Relaxed structures: F-43m BP(110) on I41/amd TiO2(101)

4 cells of BP(110) on 3 of TiO2(101), with [1-1-2] along [1-1-1]; the film is strained by +2.4% and −2.0% in the plane and +0.0% along its normal. The learned potential PET-MAD placed the film on the substrate, for up to three pairs of terminations. DFT then relaxed up to 6 Å on each side of the interface, with the rest of the substrate held and the rest of the film rigid, and the same atoms of each slab alone.

The strained slab of F-43m BP(110) alone (56 B and 56 P atoms), relaxed in r2SCAN+rVV10:
112
Lattice="1.8927 5.1208 0 -9.4633 5.1208 0 0 0 34.56" pbc="T T F"
P -6.215 4.447 6.742
P -0.537 4.446 6.743
P -8.108 7.006 6.742
P -2.43 7.007 6.742
B -0.363 2.617 7.219
B -7.934 5.177 7.218
B -2.256 5.178 7.219
B -4.149 7.738 7.22
P -1.53 1.808 8.47
B -3.385 2.444 8.464
P -3.423 4.368 8.469
B -5.278 5.005 8.464
B 0.4 5.004 8.465
P -5.316 6.929 8.47
B -7.171 7.564 8.464
P -7.208 9.489 8.469
B -0.545 2.446 10.084
P -6.233 4.38 10.067
P -0.555 4.379 10.067
B -8.116 5.006 10.083
B -2.438 5.007 10.083
P -8.126 6.939 10.067
P -2.447 6.94 10.067
B -4.33 7.567 10.084
P -1.504 1.814 11.676
B -3.389 2.441 11.675
P -3.396 4.375 11.676
B -5.282 5.001 11.674
B 0.396 5 11.674
P -5.29 6.935 11.676
B -7.175 7.561 11.674
P -7.182 9.496 11.676
B -0.549 2.442 13.275
P -6.234 4.378 13.275
P -0.556 4.378 13.275
B -8.119 5.002 13.275
B -2.441 5.002 13.275
P -8.127 6.938 13.275
P -2.449 6.938 13.275
B -4.334 7.562 13.275
P -1.503 1.817 14.875
B -3.388 2.442 14.875
P -3.395 4.378 14.875
B -5.28 5.002 14.875
B 0.398 5.002 14.875
P -5.288 6.938 14.875
B -7.173 7.562 14.875
P -7.181 9.499 14.875
B -0.549 2.442 16.476
P -6.234 4.378 16.475
P -0.556 4.378 16.475
B -8.119 5.002 16.476
B -2.441 5.002 16.476
P -8.127 6.938 16.475
P -2.449 6.938 16.475
B -4.334 7.562 16.476
P -1.503 1.817 18.076
B -3.388 2.442 18.076
P -3.395 4.378 18.076
B -5.28 5.002 18.076
B 0.398 5.002 18.076
P -5.288 6.938 18.076
B -7.173 7.562 18.076
P -7.181 9.499 18.076
B -0.549 2.442 19.676
P -6.234 4.378 19.676
P -0.556 4.378 19.676
B -8.119 5.002 19.676
B -2.441 5.002 19.676
P -8.127 6.938 19.676
P -2.449 6.938 19.676
B -4.334 7.562 19.676
P -1.503 1.817 21.276
B -3.388 2.442 21.276
P -3.395 4.378 21.276
B -5.28 5.002 21.276
B 0.398 5.002 21.276
P -5.288 6.938 21.276
B -7.173 7.562 21.276
P -7.181 9.499 21.276
B -0.549 2.442 22.877
P -6.234 4.378 22.876
P -0.556 4.378 22.876
B -8.119 5.002 22.877
B -2.441 5.002 22.877
P -8.127 6.938 22.876
P -2.449 6.938 22.876
B -4.334 7.562 22.877
P -1.501 1.819 24.479
B -3.387 2.442 24.467
P -3.393 4.379 24.479
B -5.279 5.003 24.467
B 0.399 5.003 24.467
P -5.286 6.94 24.479
B -7.172 7.563 24.467
P -7.179 9.5 24.479
B -0.552 2.439 26.097
P -6.264 4.364 26.076
P -0.586 4.364 26.076
B -8.122 4.999 26.097
B -2.444 4.999 26.097
P -8.157 6.924 26.076
P -2.479 6.924 26.076
B -4.337 7.56 26.097
B -3.208 2.599 27.337
B -5.101 5.159 27.337
B 0.577 5.159 27.337
B -6.993 7.719 27.337
P -1.492 1.87 27.809
P -3.385 4.43 27.809
P -5.277 6.991 27.809
P -7.17 9.551 27.809
